Relaxed structures: Fm-3m Ar(100) on P63mc InN(10-10)

3 cells of Ar(100) on 2 of InN(10-10), with [011] along [1-210]; the film is strained by +4.2% and −3.3% in the plane and −0.8% along its normal. The learned potential PET-MAD placed the film on the substrate, for up to three pairs of terminations. DFT then relaxed up to 6 Å on each side of the interface, with the rest of the substrate held and the rest of the film rigid, and the same atoms of each slab alone.

The interface (Ar21In32N32), relaxed in r2SCAN+rVV10:
85
Lattice="3.5404 0 0 0 11.4461 0 0 0 56" pbc="T T F"
N 1.769 3.538 7.31
N 1.769 9.261 7.31
In 1.768 5.551 7.599
In 1.768 11.274 7.599
In 0 2.881 8.241
In 0 8.604 8.241
N 3.539 0.724 8.325
N 3.539 6.447 8.325
N 3.54 3.559 10.359
In 3.539 5.714 10.427
N 3.54 9.282 10.359
In 3.539 11.437 10.427
N 1.769 0.715 11.386
In 1.77 2.888 11.376
N 1.769 6.438 11.386
In 1.77 8.611 11.376
In 1.77 0.011 13.431
N 1.77 3.566 13.431
In 1.77 5.734 13.431
N 1.77 9.289 13.431
N 0 0.705 14.453
In 0 2.872 14.453
N 0 6.428 14.453
In 0 8.595 14.453
In 0 0.011 16.497
N 0 3.566 16.497
In 0 5.734 16.497
N 0 9.289 16.497
N 1.77 0.705 17.52
In 1.77 2.872 17.52
N 1.77 6.428 17.52
In 1.77 8.595 17.52
In 1.77 0.011 19.564
N 1.77 3.566 19.564
In 1.77 5.734 19.564
N 1.77 9.289 19.564
N 0 0.705 20.586
In 0 2.872 20.586
N 0 6.428 20.586
In 0 8.595 20.586
In 0 0.011 22.63
N 0 3.566 22.63
In 0 5.734 22.63
N 0 9.289 22.63
N 1.77 0.705 23.652
In 1.77 2.872 23.652
N 1.77 6.428 23.652
In 1.77 8.595 23.652
In 1.772 0.029 25.712
N 1.772 3.577 25.698
In 1.772 5.75 25.712
N 1.772 9.302 25.693
N 0.002 0.703 26.726
In 0.002 2.859 26.676
N 0.002 6.422 26.725
In 0.002 8.58 26.666
N 0.004 9.316 28.75
In 0.005 0.025 28.846
N 0.004 3.589 28.769
In 0.003 5.749 28.847
In 1.774 2.701 29.529
In 1.774 8.43 29.505
N 1.775 0.674 29.789
N 1.773 6.408 29.781
Ar 0.002 9.332 32.514
Ar 0.007 5.062 32.598
Ar 0.108 1.509 32.866
Ar 1.764 7.236 35.13
Ar 1.892 3.446 35.401
Ar 1.903 10.993 35.364
Ar 0.129 1.507 37.927
Ar 0.129 5.323 37.927
Ar 0.129 9.138 37.927
Ar 1.899 3.415 40.494
Ar 1.899 7.23 40.494
Ar 1.899 11.046 40.494
Ar 0.129 1.507 43.061
Ar 0.129 5.323 43.061
Ar 0.129 9.138 43.061
Ar 1.875 3.409 45.758
Ar 1.875 7.224 45.758
Ar 1.875 11.039 45.758
Ar 0.079 1.5 48.476
Ar 0.079 5.316 48.476
Ar 0.079 9.131 48.476

The strained slab of Fm-3m Ar(100) alone (Ar21), relaxed in r2SCAN+rVV10:
21
Lattice="3.5404 0 0 0 11.4461 0 0 0 30.24" pbc="T T F"
Ar 0.168 5.33 7.14
Ar 0.17 1.506 7.153
Ar 0.158 9.146 7.153
Ar 1.97 3.418 9.859
Ar 1.963 7.238 9.867
Ar 1.974 11.047 9.865
Ar 0.233 1.522 12.551
Ar 0.233 5.337 12.551
Ar 0.233 9.152 12.551
Ar 2.003 3.429 15.118
Ar 2.003 7.245 15.118
Ar 2.003 11.06 15.118
Ar 0.233 1.522 17.685
Ar 0.233 5.337 17.685
Ar 0.233 9.152 17.685
Ar 1.978 3.423 20.383
Ar 1.978 7.238 20.383
Ar 1.978 11.053 20.383
Ar 0.182 1.515 23.1
Ar 0.182 5.33 23.1
Ar 0.182 9.145 23.1
